Relaxed structures: Pm-3m ScAl3(100) on Cmce Ba2PdF6(100)

5 cells of ScAl3(100) on 2 of Ba2PdF6(100), with [02-1] along [01-1]; the film is strained by −4.8% and −4.8% in the plane and +2.9% along its normal. The learned potential PET-MAD placed the film on the substrate, for up to three pairs of terminations. DFT then relaxed up to 6 Å on each side of the interface, with the rest of the substrate held and the rest of the film rigid, and the same atoms of each slab alone.

The interface (45 Al, 24 Ba, 72 F, 12 Pd and 15 Sc atoms), relaxed in r2SCAN+rVV10:
168
Lattice="6.1398 6.141 0 -6.1398 6.141 0 0 0 51.2" pbc="T T F"
F -1.484 4.646 6.628
F -4.645 7.627 6.623
F 1.495 7.627 6.623
F -1.484 10.786 6.628
Ba 0.006 3.067 7.846
Ba -3.067 6.137 7.845
Ba 3.072 6.137 7.845
Ba 0.006 9.208 7.846
F -1 1 9.192
F -5.137 5.144 9.187
F 1.003 5.144 9.187
F -1 7.141 9.192
F -4.054 8.219 9.249
F 2.085 8.219 9.249
F -2.068 4.059 9.256
F -2.068 10.2 9.256
Pd -3.066 3.067 10.63
Pd -6.138 6.141 10.601
Pd 0.001 6.141 10.601
Pd -3.066 9.209 10.63
F 2.084 2.089 12.015
F -2.084 4.052 12.015
F -5.154 5.159 12.015
F 0.986 5.159 12.015
F -0.986 7.123 12.015
F 5.154 7.123 12.015
F 2.084 8.23 12.015
F -2.084 10.193 12.015
Ba 0 3.071 13.345
Ba -3.07 6.141 13.345
Ba 3.07 6.141 13.345
Ba 0 9.211 13.345
F -1.535 1.568 14.874
F -1.535 4.639 14.874
F 1.535 4.573 14.874
F 4.605 4.639 14.874
F -4.605 7.643 14.874
F 1.535 7.643 14.874
F -1.535 7.709 14.874
F 1.535 10.714 14.874
Ba 0 0 16.404
Ba -3.07 3.07 16.404
Ba 3.07 3.07 16.404
Ba 0 6.141 16.404
F 0.986 2.089 17.733
F -0.986 4.052 17.733
F -4.056 5.159 17.733
F 2.084 5.159 17.733
F -2.084 7.123 17.733
F 4.056 7.123 17.733
F 0.986 8.23 17.733
F -0.986 10.193 17.733
Pd 0 3.071 19.137
Pd -3.07 6.141 19.137
Pd 3.07 6.141 19.137
Pd 0 9.211 19.137
F 0.986 2.089 20.541
F -0.986 4.052 20.541
F -4.056 5.159 20.541
F 2.084 5.159 20.541
F -2.084 7.123 20.541
F 4.056 7.123 20.541
F 0.986 8.23 20.541
F -0.986 10.193 20.541
Ba 0 0 21.87
Ba -3.07 3.07 21.87
Ba 3.07 3.07 21.87
Ba 0 6.141 21.87
F -1.535 1.568 23.399
F -1.535 4.639 23.399
F 1.535 4.573 23.399
F 4.605 4.639 23.399
F -4.605 7.643 23.399
F 1.535 7.643 23.399
F -1.535 7.709 23.399
F 1.535 10.714 23.399
Ba 0 3.071 24.929
Ba -3.07 6.141 24.929
Ba 3.07 6.141 24.929
Ba 0 9.211 24.929
F -5.128 5.232 26.176
F 2.064 8.307 26.226
F -2.011 4.029 26.286
F 0.982 5.077 26.304
F 5.03 7.141 26.294
F -0.997 7.226 26.302
F 4.021 4.122 26.436
F -4.018 8.18 26.404
Pd 0 0.008 27.631
Pd -3.073 3.084 27.652
Pd 3.049 3.078 27.849
Pd -0.015 6.155 27.772
F -4.798 5.388 28.978
F 4.892 6.806 29.114
F 1.88 8.526 29.098
F -1.961 3.757 29.172
F 0.634 4.831 29.349
F -0.678 7.511 29.331
F 3.774 4.19 29.422
F -3.867 8.091 29.381
Ba -2.48 6.011 30.132
Ba 2.455 6.328 30.136
Ba -0.03 9.858 30.248
Ba -0.006 2.498 30.3
F -4.53 5.473 31.741
F -0.869 4.489 31.778
F 4.427 6.986 31.774
F 0.827 7.897 31.768
Sc -0.669 4.389 33.742
Sc -4.363 5.585 33.718
Sc 4.288 6.831 33.744
Sc 0.604 8.016 33.73
Sc 3.036 3.133 33.969
Al 0.599 1.941 34.195
Al -3.107 3.14 34.212
Al 1.836 5.562 34.186
Al -1.904 6.843 34.182
Al -0.667 10.468 34.187
Al -0.033 0.062 36.062
Al -1.268 2.528 36.075
Al 1.182 3.756 36.101
Al -2.498 4.976 36.072
Al 3.657 4.986 36.097
Al -0.035 6.205 36.063
Al -3.724 7.421 36.096
Al 2.425 7.436 36.071
Al -1.249 8.653 36.097
Al 1.198 9.884 36.073
Al 0.578 1.908 38.221
Al -3.105 3.134 38.215
Sc 3.036 3.134 38.225
Sc -0.646 4.363 38.227
Sc -4.333 5.593 38.226
Al 1.809 5.592 38.222
Al -1.878 6.817 38.222
Sc 4.264 6.816 38.224
Sc 0.577 8.045 38.227
Al -0.646 10.501 38.221
Al -0.033 0.064 40.301
Al -1.263 2.519 40.302
Al 1.195 3.749 40.301
Al -2.489 4.977 40.301
Al 3.648 4.975 40.302
Al -0.035 6.204 40.302
Al -3.719 7.432 40.302
Al 2.423 7.433 40.301
Al -1.261 8.661 40.301
Al 1.192 9.888 40.302
Al 0.579 1.905 42.44
Al -3.105 3.133 42.44
Sc 3.035 3.134 42.372
Sc -0.649 4.362 42.372
Sc -4.333 5.59 42.372
Al 1.807 5.59 42.44
Al -1.877 6.818 42.44
Sc 4.263 6.818 42.372
Sc 0.579 8.046 42.372
Al -0.649 10.502 42.44
Al -0.037 0.065 44.568
Al -1.264 2.521 44.567
Al 1.191 3.75 44.568
Al -2.493 4.978 44.568
Al 3.648 4.977 44.567
Al -0.036 6.205 44.567
Al -3.72 7.433 44.567
Al 2.419 7.434 44.568
Al -1.265 8.662 44.568
Al 1.192 9.89 44.567

The strained slab of Pm-3m ScAl3(100) alone (45 Al and 15 Sc atoms), relaxed in r2SCAN+rVV10:
60
Lattice="6.1398 6.141 0 -6.1398 6.141 0 0 0 24" pbc="T T F"
Sc 3.039 3.124 6.673
Sc -0.645 4.352 6.673
Sc -4.328 5.58 6.673
Sc 4.267 6.809 6.673
Sc 0.583 8.037 6.673
Al 0.584 1.896 6.824
Al -3.1 3.124 6.824
Al 1.811 5.58 6.824
Al -1.872 6.809 6.824
Al -0.644 10.493 6.824
Al -0.03 0.053 8.807
Al -1.258 2.51 8.807
Al 1.198 3.738 8.807
Al -2.486 4.966 8.807
Al 3.653 4.966 8.807
Al -0.03 6.194 8.807
Al -3.714 7.423 8.807
Al 2.425 7.422 8.807
Al -1.258 8.651 8.807
Al 1.198 9.879 8.807
Al 0.584 1.895 10.932
Al -3.1 3.124 10.932
Sc 3.04 3.123 10.932
Sc -0.644 4.352 10.932
Sc -4.328 5.58 10.932
Al 1.812 5.58 10.932
Al -1.872 6.808 10.932
Sc 4.268 6.808 10.932
Sc 0.584 8.036 10.932
Al -0.644 10.493 10.932
Al -0.029 0.054 13.012
Al -1.26 2.509 13.013
Al 1.199 3.738 13.012
Al -2.485 4.967 13.012
Al 3.652 4.965 13.013
Al -0.031 6.193 13.013
Al -3.715 7.421 13.013
Al 2.427 7.423 13.012
Al -1.257 8.651 13.012
Al 1.196 9.878 13.013
Sc 3.038 3.123 15.083
Sc -0.645 4.351 15.083
Sc -4.329 5.58 15.083
Sc 4.267 6.808 15.083
Sc 0.583 8.036 15.083
Al 0.583 1.895 15.151
Al -3.101 3.123 15.151
Al 1.811 5.579 15.151
Al -1.873 6.808 15.151
Al -0.645 10.492 15.151
Al -0.033 0.055 17.279
Al -1.26 2.51 17.278
Al 1.195 3.739 17.279
Al -2.489 4.968 17.279
Al 3.652 4.967 17.278
Al -0.032 6.195 17.278
Al -3.716 7.423 17.278
Al 2.423 7.424 17.279
Al -1.261 8.652 17.279
Al 1.196 9.88 17.278

The interface (45 Al, 24 Ba, 72 F, 12 Pd and 15 Sc atoms), relaxed in r2SCAN+rVV10:
168
Lattice="6.1398 6.141 0 -6.1398 6.141 0 0 0 51.2" pbc="T T F"
F -1.484 4.646 6.863
F -4.645 7.627 6.858
F 1.495 7.627 6.858
F -1.484 10.786 6.863
Ba 0.006 3.067 8.082
Ba -3.067 6.137 8.081
Ba 3.072 6.137 8.081
Ba 0.006 9.208 8.082
F -1 1 9.427
F -5.137 5.144 9.422
F 1.003 5.144 9.422
F -1 7.141 9.427
F -2.068 4.059 9.491
F -4.054 8.219 9.485
F 2.085 8.219 9.485
F -2.068 10.2 9.491
Pd -6.138 6.141 10.836
Pd 0.001 6.141 10.836
Pd -3.066 3.067 10.866
Pd -3.066 9.209 10.866
F 2.084 2.089 12.251
F -2.084 4.052 12.251
F -5.154 5.159 12.251
F 0.986 5.159 12.251
F -0.986 7.123 12.251
F 5.154 7.123 12.251
F 2.084 8.23 12.251
F -2.084 10.193 12.251
Ba 0 3.071 13.58
Ba -3.07 6.141 13.58
Ba 3.07 6.141 13.58
Ba 0 9.211 13.58
F -1.535 1.568 15.11
F -1.535 4.639 15.11
F 1.535 4.573 15.11
F 4.605 4.639 15.11
F -4.605 7.643 15.11
F 1.535 7.643 15.11
F -1.535 7.709 15.11
F 1.535 10.714 15.11
Ba 0 0 16.639
Ba -3.07 3.07 16.639
Ba 3.07 3.07 16.639
Ba 0 6.141 16.639
F 0.986 2.089 17.969
F -0.986 4.052 17.969
F -4.056 5.159 17.969
F 2.084 5.159 17.969
F -2.084 7.123 17.969
F 4.056 7.123 17.969
F 0.986 8.23 17.969
F -0.986 10.193 17.969
Pd 0 3.071 19.372
Pd -3.07 6.141 19.372
Pd 3.07 6.141 19.372
Pd 0 9.211 19.372
F 0.986 2.089 20.776
F -0.986 4.052 20.776
F -4.056 5.159 20.776
F 2.084 5.159 20.776
F -2.084 7.123 20.776
F 4.056 7.123 20.776
F 0.986 8.23 20.776
F -0.986 10.193 20.776
Ba 0 0 22.105
Ba -3.07 3.07 22.105
Ba 3.07 3.07 22.105
Ba 0 6.141 22.105
F -1.535 1.568 23.635
F -1.535 4.639 23.635
F 1.535 4.573 23.635
F 4.605 4.639 23.635
F -4.605 7.643 23.635
F 1.535 7.643 23.635
F -1.535 7.709 23.635
F 1.535 10.714 23.635
Ba 0 3.071 25.164
Ba -3.07 6.141 25.164
Ba 3.07 6.141 25.164
Ba 0 9.211 25.164
F -1.007 1.011 26.53
F 2.068 2.078 26.51
F -2.054 4.078 26.522
F 1.01 5.128 26.528
F -0.994 7.144 26.52
F 2.084 8.235 26.505
F -2.068 10.202 26.517
F 0.998 11.278 26.518
Pd 0.006 0.005 27.942
Pd -3.057 3.077 27.927
Pd 0.003 6.138 27.942
Pd -3.07 9.205 27.927
F -0.971 1.061 29.413
F 2.057 2.112 29.415
F -2.049 4.016 29.427
F 0.985 5.083 29.411
F -0.988 7.196 29.397
F 2.07 8.259 29.402
F -2.056 10.146 29.415
F 1.006 11.233 29.395
Ba -3.058 6.141 30.413
Ba 3.081 6.136 30.387
Ba 0.01 3.07 30.593
Ba 0.015 9.211 30.573
F 5.033 5.246 31.969
F -1.08 5.316 31.992
F -5.031 6.965 31.994
F 1.137 7.033 31.971
Al 4.788 5.479 33.726
Al 1.386 6.798 33.727
Al -3.768 4.193 33.828
Al -1.239 5.497 33.75
Al -4.867 6.779 33.751
Al -2.338 8.084 33.828
Al 2.385 4.236 33.861
Al 3.789 8.042 33.861
Al 0.017 9.209 34.034
Al 0.017 3.069 34.056
Al 1.867 2.472 35.939
Al -1.832 3.664 35.939
Sc -3.052 6.138 35.934
Al 3.087 6.138 35.935
Al -0.618 7.397 35.923
Al 0.653 11.021 35.923
Sc -0.577 1.171 35.998
Sc 0.612 4.965 35.999
Sc 1.874 8.559 36.051
Sc -1.839 9.858 36.051
Al 0.018 3.068 38.065
Al -3.665 4.298 38.062
Al 2.462 4.299 38.076
Al -1.22 5.526 38.051
Al 4.93 5.526 38.075
Al -4.885 6.751 38.051
Al 1.245 6.751 38.075
Al -2.44 7.979 38.061
Al 3.713 7.978 38.076
Al 0.018 9.209 38.083
Al 1.861 2.454 40.14
Al -1.823 3.682 40.14
Al 3.089 6.138 40.14
Al -0.595 7.366 40.14
Al 0.633 11.051 40.14
Sc -0.597 1.226 40.158
Sc 0.631 4.91 40.158
Sc -3.053 6.139 40.158
Sc 1.859 8.595 40.158
Sc -1.825 9.823 40.158
Al 0.015 3.07 42.266
Al -3.669 4.298 42.266
Al 2.474 4.301 42.266
Al -1.21 5.529 42.266
Al 4.927 5.527 42.266
Al -4.894 6.757 42.266
Al 1.243 6.755 42.266
Al -2.441 7.983 42.266
Al 3.702 7.985 42.266
Al 0.018 9.213 42.266
Al 1.858 2.457 44.305
Al -1.826 3.685 44.305
Al 3.086 6.141 44.305
Al -0.598 7.37 44.305
Al 0.629 11.054 44.305
Sc -0.6 1.227 44.353
Sc 0.628 4.912 44.353
Sc -3.056 6.14 44.353
Sc 1.856 8.596 44.353
Sc -1.828 9.825 44.353

The strained slab of Pm-3m ScAl3(100) alone (45 Al and 15 Sc atoms), relaxed in r2SCAN+rVV10:
60
Lattice="6.1398 6.141 0 -6.1398 6.141 0 0 0 24" pbc="T T F"
Al 0.023 3.067 6.76
Al -3.661 4.295 6.76
Al 2.479 4.295 6.759
Al -1.205 5.523 6.759
Al 4.935 5.523 6.76
Al -4.889 6.752 6.759
Al 1.251 6.751 6.76
Al -2.433 7.979 6.76
Al 3.707 7.98 6.759
Al 0.023 9.208 6.759
Sc -0.59 1.224 8.933
Al 1.865 2.452 8.858
Al -1.818 3.68 8.858
Sc 0.638 4.909 8.933
Sc -3.046 6.137 8.932
Al 3.093 6.137 8.858
Al -0.59 7.365 8.858
Sc 1.865 8.593 8.932
Sc -1.818 9.821 8.932
Al 0.637 11.05 8.858
Al 0.024 3.066 10.993
Al -3.66 4.294 10.993
Al 2.48 4.294 10.993
Al -1.204 5.522 10.993
Al 4.936 5.522 10.993
Al -4.888 6.751 10.993
Al 1.252 6.751 10.993
Al -2.432 7.979 10.993
Al 3.708 7.979 10.993
Al 0.024 9.207 10.993
Sc -0.59 1.224 13.083
Al 1.867 2.451 13.065
Al -1.817 3.679 13.065
Sc 0.638 4.908 13.083
Sc -3.046 6.136 13.083
Al 3.095 6.136 13.065
Al -0.589 7.364 13.065
Sc 1.866 8.593 13.083
Sc -1.818 9.821 13.083
Al 0.639 11.049 13.065
Al 0.022 3.068 15.191
Al -3.662 4.296 15.191
Al 2.481 4.298 15.191
Al -1.203 5.527 15.191
Al 4.934 5.525 15.191
Al -4.887 6.755 15.191
Al 1.25 6.753 15.191
Al -2.434 7.981 15.191
Al 3.708 7.983 15.191
Al 0.025 9.211 15.191
Al 1.864 2.454 17.23
Al -1.82 3.683 17.23
Al 3.092 6.139 17.23
Al -0.592 7.367 17.23
Al 0.636 11.052 17.23
Sc -0.594 1.225 17.278
Sc 0.634 4.91 17.278
Sc -3.049 6.138 17.278
Sc 1.862 8.594 17.278
Sc -1.821 9.822 17.278
